Relaxed crystal structures

Na2HgSiTe4 (I-4), relaxed in r2SCAN+rVV10:
{"group": "I-4", "cell": {"a": 7.255, "c": 10.476}, "sites": [["Na", "2a", 0, 0, 0], ["Na", "2c", 0, 0.5, 0.25], ["Hg", "2b", 0, 0, 0.5], ["Si", "2d", 0, 0.5, 0.75], ["Te", "8g", 0.2213, 0.301, 0.8722]]}

Na2HgSiTe4 (C2), relaxed in r2SCAN+rVV10:
{"group": "I2", "cell": {"a": 7.221, "b": 9.716, "c": 7.464, "beta": 98.8}, "sites": [["Na", "2a", 0, 0.06, 0], ["Na", "2b", 0.5, 0.2857, 0], ["Hg", "2a", 0, 0.4399, 0], ["Si", "2b", 0.5, 0.7095, 0], ["Te", "4c", 0.2876, 0.8289, 0.1918], ["Te", "4c", 0.7384, 0.5723, 0.2031]]}
